Relaxed structures: P42/mnm RuO2(101) on P-3m1 Nd2O2Se(0001)

4 cells of RuO2(101) on 7 of Nd2O2Se(0001), with [12-1] along [5-4-10]; the film is strained by +2.3% and −3.0% in the plane and +0.2% along its normal. The learned potential PET-MAD placed the film on the substrate, for up to three pairs of terminations. DFT then relaxed up to 6 Å on each side of the interface, with the rest of the substrate held and the rest of the film rigid, and the same atoms of each slab alone.

The interface (42 Nd, 122 O, 40 Ru and 21 Se atoms), relaxed in r2SCAN+rVV10:
225
Lattice="-1.9953 10.3678 0 -7.9811 -6.9119 0 0 0 46.08" pbc="T T F"
O -7.982 -4.609 6.717
O -5.987 -1.153 6.717
O -1.997 -1.153 6.717
O -7.982 2.302 6.717
O -3.992 2.302 6.717
O -5.987 5.758 6.717
O -1.997 5.758 6.717
Nd -7.984 -2.304 7.294
Nd -3.993 -2.304 7.294
Nd -5.988 1.152 7.294
Nd -1.998 1.152 7.294
Nd -7.984 4.608 7.294
Nd -3.993 4.608 7.294
Nd -1.998 8.064 7.294
Se -5.987 -3.452 9.398
Se -7.982 0.004 9.398
Se -3.991 0.004 9.398
Se -0.001 0.004 9.398
Se -5.987 3.46 9.398
Se -1.996 3.459 9.398
Se -3.991 6.915 9.398
Nd -7.981 -4.608 11.504
Nd -5.986 -1.152 11.504
Nd -1.995 -1.152 11.504
Nd -7.981 2.304 11.504
Nd -3.991 2.304 11.504
Nd -5.986 5.76 11.504
Nd -1.995 5.76 11.504
O -7.981 -2.304 12.108
O -3.991 -2.304 12.108
O -5.986 1.152 12.108
O -1.995 1.152 12.108
O -7.981 4.608 12.108
O -3.991 4.608 12.108
O -1.995 8.064 12.108
O -7.981 -4.608 13.872
O -5.986 -1.152 13.872
O -1.995 -1.152 13.872
O -7.981 2.304 13.872
O -3.991 2.304 13.872
O -5.986 5.76 13.872
O -1.995 5.76 13.872
Nd -7.981 -2.304 14.477
Nd -3.991 -2.304 14.477
Nd -5.986 1.152 14.477
Nd -1.995 1.152 14.477
Nd -7.981 4.608 14.477
Nd -3.991 4.608 14.477
Nd -1.995 8.064 14.477
Se -5.986 -3.456 16.502
Se -7.981 0 16.502
Se -3.991 0 16.502
Se 0 0 16.502
Se -5.986 3.456 16.502
Se -1.995 3.456 16.502
Se -3.991 6.912 16.502
Nd -7.981 -4.608 18.527
Nd -5.986 -1.152 18.527
Nd -1.995 -1.152 18.527
Nd -7.981 2.304 18.527
Nd -3.991 2.304 18.527
Nd -5.986 5.76 18.527
Nd -1.995 5.76 18.527
O -7.981 -2.304 19.131
O -3.991 -2.304 19.131
O -5.986 1.152 19.131
O -1.995 1.152 19.131
O -7.981 4.608 19.131
O -3.991 4.608 19.131
O -1.995 8.064 19.131
O -7.981 -4.608 20.895
O -5.986 -1.152 20.895
O -1.995 -1.152 20.895
O -7.981 2.304 20.895
O -3.991 2.304 20.895
O -5.986 5.76 20.895
O -1.995 5.76 20.895
Nd -7.991 -2.307 21.518
Nd -3.974 -2.311 21.492
Nd -6.003 1.148 21.494
Nd -2.001 1.168 21.489
Nd -7.99 4.616 21.484
Nd -3.975 4.604 21.51
Nd -2 8.061 21.503
Se -0.043 0.052 23.417
Se -5.866 -3.439 23.524
Se -1.985 3.38 23.523
Se -4 6.884 23.472
Se -7.977 0.017 23.55
Se -4.072 0.049 23.599
Se -6.051 3.445 23.598
Nd -7.665 -4.542 25.515
Nd -1.972 5.742 25.531
Nd -2.107 -0.961 25.56
Nd -8.376 2.34 25.588
Nd -4.384 2.281 25.617
Nd -5.987 -1.262 25.684
Nd -5.702 5.695 25.677
O -2.526 8.01 25.977
O -3.821 -2.524 26.186
O -8.053 -2.179 26.174
O -2.934 3.776 26.348
O -7.664 4.742 26.26
O -0.187 0.274 26.353
O -6.327 0.971 26.38
O -5.293 3.909 27.321
O -3.597 6.051 27.337
O -6.122 -3.012 27.405
O -2.401 0.572 27.372
O -8.99 0.257 27.49
O -4.679 -0.777 27.642
O -0.609 2.607 27.649
O -7.737 2.607 27.755
Ru -2.77 7.693 28.067
Ru -7.862 -2.65 28.185
Ru -4.365 -2.573 28.172
Ru -7.338 0.837 28.237
Ru -0.59 0.832 28.206
Ru -7.04 4.276 28.218
Ru -3.475 4.301 28.179
Ru -4.021 0.803 28.363
O -2.571 -2.168 28.833
O -7.159 -0.966 28.925
O -1.685 4.733 28.893
O -6.26 5.983 28.863
O -2.252 9.436 28.91
O -6.741 -5.645 28.968
O -3.314 2.573 28.98
O -5.679 1.312 29.065
O -2.297 7.238 29.947
O -7.275 -3.14 29.994
O -4.834 -1.946 30.005
O -3.233 0.335 30.041
O -0.914 1.554 30.035
O -6.317 3.783 29.986
O -3.88 5.064 29.959
O -7.871 1.458 30.052
Ru -7.116 -4.901 30.742
Ru -6.558 -1.464 30.737
Ru -3.06 -1.47 30.7
Ru -9.585 2.006 30.717
Ru -5.596 5.466 30.712
Ru -2.092 5.497 30.696
Ru -6.121 2.032 30.799
Ru -2.61 2.04 30.766
O -5.326 -4.473 31.487
O -8.29 -1.023 31.485
O -1.313 -1.022 31.5
O -5.903 0.244 31.505
O -4.34 2.459 31.507
O -8.906 3.698 31.49
O -1.938 3.731 31.496
O -4.904 7.156 31.484
O -7.522 -4.145 32.527
O -5.907 -1.975 32.53
O -3.523 -0.707 32.501
O -8.906 1.485 32.518
O -1.926 1.491 32.535
O -4.914 4.942 32.506
O -2.531 6.235 32.501
O -6.535 2.778 32.559
Ru -5.747 -3.732 33.282
Ru -8.74 -0.276 33.282
Ru -5.248 -0.276 33.281
Ru -1.757 -0.277 33.282
Ru -8.241 3.18 33.281
Ru -4.75 3.179 33.282
Ru -1.257 3.18 33.281
Ru -4.25 6.636 33.281
O -7.973 -6.795 34.061
O -3.982 -3.339 34.061
O -8.622 -2.041 34.062
O -6.975 0.117 34.061
O -4.632 1.415 34.062
O -2.984 3.573 34.061
O -7.625 4.871 34.062
O -3.634 8.327 34.062
O -6.181 -2.979 35.055
O -4.568 -0.809 35.055
O -9.174 0.477 35.055
O -2.191 0.477 35.055
O -7.561 2.647 35.055
O -0.577 2.647 35.055
O -5.184 3.933 35.055
O -3.57 6.103 35.055
Ru -7.896 -2.586 35.838
Ru -4.426 -2.56 35.84
Ru -7.419 0.896 35.84
Ru -3.905 0.87 35.838
Ru -0.436 0.896 35.84
Ru -6.898 4.325 35.838
Ru -3.429 4.352 35.84
Ru -2.908 7.781 35.838
O -6.635 -5.612 36.582
O -2.645 -2.156 36.582
O -7.24 -0.883 36.581
O -5.638 1.3 36.582
O -3.249 2.573 36.581
O -1.647 4.756 36.582
O -6.242 6.029 36.581
O -2.252 9.485 36.581
O -7.214 -3.135 37.615
O -4.87 -1.809 37.618
O -3.223 0.321 37.615
O -7.863 1.647 37.618
O -0.879 1.647 37.618
O -6.216 3.777 37.615
O -3.872 5.103 37.618
O -2.226 7.233 37.615
Ru -6.978 -4.934 38.348
Ru -2.988 -1.478 38.348
Ru -6.617 -1.321 38.347
Ru -5.981 1.978 38.348
Ru -9.61 2.135 38.347
Ru -2.627 2.135 38.347
Ru -1.99 5.434 38.348
Ru -5.62 5.591 38.347
O -5.317 -4.559 39.073
O -8.31 -1.103 39.073
O -1.327 -1.103 39.073
O -6.012 0.274 39.069
O -4.319 2.353 39.073
O -9.005 3.73 39.069
O -2.022 3.73 39.069
O -5.015 7.186 39.069

The strained slab of P42/mnm RuO2(101) alone (80 O and 40 Ru atoms), relaxed in r2SCAN+rVV10:
120
Lattice="-1.9953 10.3678 0 -7.9811 -6.9119 0 0 0 25.6" pbc="T T F"
O -6.684 -2.998 7.024
O -4.989 -0.924 7.028
O -2.693 0.458 7.024
O -7.982 2.532 7.027
O -0.998 2.532 7.028
O -5.687 3.914 7.024
O -3.991 5.988 7.027
O -1.696 7.37 7.024
Ru -8.375 -2.788 7.745
Ru -5.022 -2.629 7.744
Ru -4.384 0.668 7.745
Ru -8.015 0.827 7.744
Ru -1.032 0.827 7.744
Ru -7.377 4.123 7.745
Ru -4.025 4.283 7.744
Ru -3.387 7.579 7.745
O -7.119 -5.739 8.467
O -3.129 -2.283 8.467
O -7.762 -0.965 8.471
O -6.122 1.172 8.468
O -3.772 2.49 8.471
O -2.131 4.628 8.468
O -6.766 5.946 8.472
O -2.775 9.402 8.472
O -7.71 -3.195 9.504
O -5.33 -1.911 9.505
O -3.72 0.261 9.504
O -8.323 1.545 9.505
O -1.34 1.545 9.505
O -6.713 3.717 9.504
O -4.333 5.001 9.505
O -2.722 7.173 9.504
Ru -7.544 -4.969 10.243
Ru -7.063 -1.495 10.245
Ru -3.553 -1.514 10.243
Ru -6.546 1.942 10.243
Ru -3.072 1.961 10.245
Ru -6.065 5.417 10.245
Ru -2.556 5.398 10.243
Ru -2.074 8.873 10.245
O -5.777 -4.546 11.023
O -8.771 -1.091 11.024
O -1.787 -1.09 11.023
O -6.39 0.192 11.022
O -4.78 2.365 11.024
O -9.383 3.648 11.022
O -2.399 3.648 11.022
O -5.393 7.104 11.022
O -7.983 -4.199 12.032
O -6.362 -2.038 12.03
O -3.993 -0.743 12.032
O -9.355 1.418 12.031
O -2.371 1.418 12.03
O -6.985 2.713 12.032
O -5.364 4.874 12.031
O -2.995 6.169 12.032
Ru -6.209 -3.796 12.8
Ru -9.201 -0.34 12.8
Ru -5.709 -0.34 12.799
Ru -2.218 -0.34 12.8
Ru -8.702 3.116 12.799
Ru -5.211 3.116 12.8
Ru -1.719 3.116 12.799
Ru -4.711 6.572 12.799
O -4.443 -3.402 13.578
O -7.436 0.054 13.578
O -0.453 0.054 13.578
O -5.093 1.351 13.579
O -3.446 3.51 13.578
O -8.086 4.807 13.579
O -1.103 4.807 13.579
O -4.095 8.263 13.579
O -6.643 -3.042 14.573
O -5.029 -0.873 14.572
O -2.652 0.414 14.573
O -8.022 2.583 14.572
O -1.038 2.583 14.572
O -5.645 3.869 14.573
O -4.031 6.039 14.572
O -1.655 7.325 14.573
Ru -8.357 -2.65 15.355
Ru -4.888 -2.624 15.358
Ru -7.88 0.832 15.358
Ru -4.366 0.806 15.355
Ru -0.897 0.832 15.358
Ru -7.359 4.262 15.355
Ru -3.89 4.288 15.358
Ru -3.369 7.718 15.355
O -7.097 -5.675 16.1
O -3.106 -2.219 16.1
O -7.701 -0.947 16.099
O -6.099 1.237 16.1
O -3.71 2.509 16.099
O -2.108 4.692 16.1
O -6.703 5.965 16.099
O -2.713 9.421 16.099
O -7.675 -3.199 17.133
O -5.331 -1.873 17.136
O -3.684 0.257 17.133
O -8.324 1.583 17.136
O -1.341 1.583 17.136
O -6.677 3.713 17.133
O -4.334 5.039 17.136
O -2.687 7.169 17.133
Ru -7.439 -4.997 17.866
Ru -3.449 -1.542 17.866
Ru -7.079 -1.384 17.864
Ru -6.442 1.915 17.866
Ru -3.088 2.071 17.864
Ru -2.451 5.37 17.866
Ru -6.081 5.527 17.864
Ru -2.09 8.983 17.864
O -5.779 -4.623 18.59
O -8.771 -1.167 18.59
O -1.788 -1.167 18.59
O -6.474 0.21 18.586
O -4.781 2.289 18.59
O -9.467 3.666 18.586
O -2.483 3.666 18.586
O -5.476 7.122 18.586
